Relaxed structures from a DFT study of SOCl2 adsorbed on amorphous SiO2 with 4.1 OH per nm²

They can include metastable forms and reference structures, such as a clean host or a free molecule. Learned potentials proposed many of the starting structures, and made any amorphous part.

A slab (Cl2H12O61SSi29), relaxed in r2SCAN+rVV10 with the first 34 atoms held:
105
Lattice="12.0481 0 0 -0.1842 12.0409 0 0 0 32" pbc="T T F"
H 6.495 8.504 5
H 1.397 2.37 5.221
H 5.891 4.253 5.189
H 11.44 11.547 5.236
O 0.269 11.591 5.618
O 0.771 2.226 5.933
O 8.161 3.645 6.092
H 10.633 4.226 6.212
Si 6.606 3.958 6.436
Si 6.571 8.685 6.449
Si 0.771 0.764 6.654
O 7.192 10.182 6.744
H 2.94 4.14 6.884
Si 9.444 3.98 7.027
O 5.941 2.668 7.147
O 7.549 7.546 7.092
O 5.076 8.57 7.086
O 2.237 0.405 7.21
O 6.488 5.182 7.481
O 9.145 0.083 7.704
O 11.695 0.874 7.784
O 9.067 5.368 7.81
O 3.884 10.753 7.875
O 9.703 2.679 7.951
Si 7.654 6.183 7.968
Si 7.948 10.878 8
Si 3.326 0.06 8.346
Si 10.2 1.178 8.301
Si 4.285 9.267 8.312
O 8.806 9.659 8.647
O 2.967 8.441 8.835
O 6.863 11.426 9.101
O 5.329 9.28 9.562
O 2.308 11.819 9.685
Si 3.02 4.299 8.327
O 3.025 5.894 8.458
O 4.471 1.163 8.66
Si 5.367 2.513 8.669
O 4.383 3.744 8.99
O 1.803 3.603 9.145
O 7.319 6.421 9.535
Si 2.854 7.02 9.573
O 6.53 2.618 9.809
O 10.345 1.092 9.902
Si 9.197 9.47 10.214
O 1.409 6.775 10.273
O 11.72 3.276 10.535
O 10.684 9.991 10.496
O 4.133 7.033 10.582
Si 1.286 3.316 10.652
O 8.998 7.958 10.714
Si 7.106 11.488 10.706
O 9.038 3.175 10.788
Si 10.448 2.359 10.915
Si 4.958 8.407 10.914
O 7.961 0.859 11.05
Si 7.602 2.432 11.017
Si 7.651 7.082 10.967
Si 2.008 0.281 11.137
O 8.181 10.361 11.103
O 1.937 1.917 11.201
O 0.335 11.78 11.371
O 6.405 8 11.492
O 1.676 4.564 11.645
Si 1.175 6.121 11.744
O 5.864 11.316 11.726
O 3.959 9.271 11.841
Si 11.426 10.569 11.809
O 7.937 6.046 12.166
O 11.711 6.143 12.343
O 2.761 11.641 12.279
O 10.742 1.822 12.403
O 0.228 9.312 12.363
O 7.112 2.761 12.523
O 1.964 7.173 12.711
O 10.365 11.228 12.867
Si 3.366 10.283 12.959
Si 1.17 8.451 13.371
Si 5.959 11.267 13.378
Si 10.306 0.691 13.474
H 8.015 10.375 13.48
Si 8.243 6.446 13.727
O 8.769 0.997 13.84
Si 11.197 6.594 13.842
O 9.705 7.178 13.753
Si 7.376 1.866 13.882
Cl 3.732 3.089 13.948
O 2.279 9.501 13.88
O 7.135 10.246 13.853
O 4.574 10.677 13.937
O 6.249 0.714 13.953
H 7.024 8.312 14.152
S 1.878 2.269 14.387
O 7.109 7.372 14.374
O 0.151 7.75 14.422
O 8.37 5.086 14.613
O 11.266 0.78 14.777
O 11.118 5.303 14.827
H 11.865 4.694 14.916
H 9.282 4.925 14.912
O 1.103 3.312 15.033
H 7.527 3.712 15.076
O 7.267 2.775 15.186
H 11.006 1.353 15.502
Cl 2.484 0.947 15.863

A slab (Cl2H12O61SSi29), relaxed in r2SCAN+rVV10 with the first 34 atoms held:
105
Lattice="12.0481 0 0 -0.1842 12.0409 0 0 0 32" pbc="T T F"
H 6.495 8.504 5
H 1.397 2.37 5.221
H 5.891 4.253 5.189
H 11.44 11.547 5.236
O 0.269 11.591 5.618
O 0.771 2.226 5.933
O 8.161 3.645 6.092
H 10.633 4.226 6.212
Si 6.606 3.958 6.436
Si 6.571 8.685 6.449
Si 0.771 0.764 6.654
O 7.192 10.182 6.744
H 2.94 4.14 6.884
Si 9.444 3.98 7.027
O 5.941 2.668 7.147
O 7.549 7.546 7.092
O 5.076 8.57 7.086
O 2.237 0.405 7.21
O 6.488 5.182 7.481
O 9.145 0.083 7.704
O 11.695 0.874 7.784
O 9.067 5.368 7.81
O 3.884 10.753 7.875
O 9.703 2.679 7.951
Si 7.654 6.183 7.968
Si 7.948 10.878 8
Si 3.326 0.06 8.346
Si 10.2 1.178 8.301
Si 4.285 9.267 8.312
O 8.806 9.659 8.647
O 2.967 8.441 8.835
O 6.863 11.426 9.101
O 5.329 9.28 9.562
O 2.308 11.819 9.685
Si 3.016 4.294 8.327
O 3.005 5.891 8.459
O 4.47 1.165 8.66
Si 5.364 2.517 8.672
O 4.389 3.755 8.978
O 1.806 3.586 9.143
O 7.318 6.414 9.538
Si 2.846 7.02 9.569
O 6.526 2.619 9.818
O 10.347 1.095 9.902
Si 9.188 9.465 10.215
O 1.397 6.801 10.269
O 11.708 3.303 10.525
O 10.675 9.976 10.506
O 4.127 7.029 10.578
Si 1.279 3.314 10.652
O 8.989 7.954 10.719
Si 7.104 11.49 10.703
O 9.035 3.183 10.764
Si 10.448 2.374 10.901
Si 4.954 8.4 10.91
Si 7.608 2.434 11.013
Si 7.645 7.075 10.97
Si 1.994 0.277 11.136
O 7.959 0.859 11.053
O 8.175 10.359 11.104
O 1.873 1.9 11.197
O 0.33 11.75 11.365
O 6.397 7.989 11.495
O 1.672 4.579 11.622
Si 1.17 6.127 11.731
O 5.858 11.317 11.721
O 3.964 9.262 11.849
Si 11.421 10.552 11.815
O 4.221 3.059 12.121
O 7.936 6.046 12.178
O 11.707 6.152 12.337
O 2.756 11.633 12.269
O 10.727 1.837 12.391
O 0.214 9.293 12.377
O 7.177 2.761 12.545
O 1.963 7.169 12.709
O 10.371 11.215 12.887
Si 3.363 10.284 12.952
Si 1.174 8.442 13.372
Si 5.955 11.269 13.37
Si 10.344 0.702 13.466
S 4.363 3.257 13.539
H 8.009 10.389 13.467
Si 8.239 6.449 13.737
Si 11.203 6.592 13.837
O 9.708 7.169 13.773
O 7.133 10.25 13.848
O 6.263 0.722 13.94
O 8.795 0.939 13.851
Si 7.431 1.838 13.889
Cl 4.619 5.295 13.864
O 2.28 9.498 13.88
O 4.567 10.692 13.934
H 7.041 8.335 14.143
Cl 2.44 3.014 14.426
O 7.118 7.397 14.379
O 0.16 7.738 14.433
O 8.351 5.095 14.635
O 11.335 0.961 14.719
O 11.13 5.288 14.815
H 11.875 4.683 14.876
H 9.262 4.913 14.923
H 7.553 3.69 15.084
O 7.3 2.751 15.192
H 11.321 0.358 15.464

A slab (Cl2H12O61SSi29), relaxed in r2SCAN+rVV10 with the first 34 atoms held:
105
Lattice="12.0481 0 0 -0.1842 12.0409 0 0 0 32" pbc="T T F"
H 6.495 8.504 5
H 1.397 2.37 5.221
H 5.891 4.253 5.189
H 11.44 11.547 5.236
O 0.269 11.591 5.618
O 0.771 2.226 5.933
O 8.161 3.645 6.092
H 10.633 4.226 6.212
Si 6.606 3.958 6.436
Si 6.571 8.685 6.449
Si 0.771 0.764 6.654
O 7.192 10.182 6.744
H 2.94 4.14 6.884
Si 9.444 3.98 7.027
O 5.941 2.668 7.147
O 7.549 7.546 7.092
O 5.076 8.57 7.086
O 2.237 0.405 7.21
O 6.488 5.182 7.481
O 9.145 0.083 7.704
O 11.695 0.874 7.784
O 9.067 5.368 7.81
O 3.884 10.753 7.875
O 9.703 2.679 7.951
Si 7.654 6.183 7.968
Si 7.948 10.878 8
Si 3.326 0.06 8.346
Si 10.2 1.178 8.301
Si 4.285 9.267 8.312
O 8.806 9.659 8.647
O 2.967 8.441 8.835
O 6.863 11.426 9.101
O 5.329 9.28 9.562
O 2.308 11.819 9.685
Si 3.018 4.293 8.329
O 3 5.887 8.466
O 4.469 1.166 8.662
Si 5.369 2.515 8.67
O 4.387 3.748 8.989
O 1.811 3.576 9.149
O 7.319 6.419 9.534
Si 2.849 7.021 9.575
O 6.533 2.623 9.808
O 10.351 1.09 9.902
Si 9.198 9.47 10.215
O 1.405 6.791 10.285
O 11.725 3.271 10.545
O 10.684 9.996 10.503
O 4.135 7.027 10.575
Si 1.29 3.308 10.658
O 9.002 7.956 10.71
Si 7.107 11.485 10.707
O 9.045 3.169 10.8
Si 10.454 2.349 10.925
Si 4.962 8.4 10.911
O 7.962 0.858 11.037
Si 7.605 2.429 11.017
Si 7.656 7.08 10.965
Si 2.017 0.272 11.143
O 8.183 10.359 11.103
O 1.941 1.914 11.235
O 0.345 11.773 11.382
O 6.408 7.996 11.489
O 1.685 4.571 11.636
O 5.869 11.312 11.732
Si 1.175 6.126 11.751
O 3.964 9.254 11.846
Si 11.429 10.566 11.817
O 7.937 6.042 12.163
O 2.785 11.627 12.262
O 10.759 1.807 12.408
O 11.718 6.138 12.366
O 0.233 9.302 12.358
O 7.106 2.752 12.521
O 1.97 7.168 12.724
O 10.388 11.222 12.895
Si 3.38 10.277 12.958
Si 1.179 8.454 13.371
Si 5.966 11.264 13.386
Si 10.312 0.695 13.5
H 8.039 10.42 13.559
Cl 3.951 3.141 13.747
Si 8.245 6.448 13.723
O 9.704 7.187 13.735
O 8.758 0.968 13.805
Si 7.384 1.854 13.881
Si 11.198 6.616 13.855
O 2.283 9.508 13.88
O 7.141 10.244 13.865
O 4.583 10.665 13.94
O 6.245 0.712 13.958
S 1.997 2.707 14.197
H 7.035 8.318 14.15
O 7.113 7.376 14.368
O 0.16 7.765 14.432
O 1.944 1.335 14.648
O 8.376 5.089 14.608
H 0.008 0.702 14.93
O 11.115 0.896 14.88
H 9.273 4.936 14.95
O 11.109 5.348 14.87
H 7.546 3.701 15.072
O 7.27 2.769 15.178
H 11.901 4.966 15.269
Cl 1.828 3.936 15.93
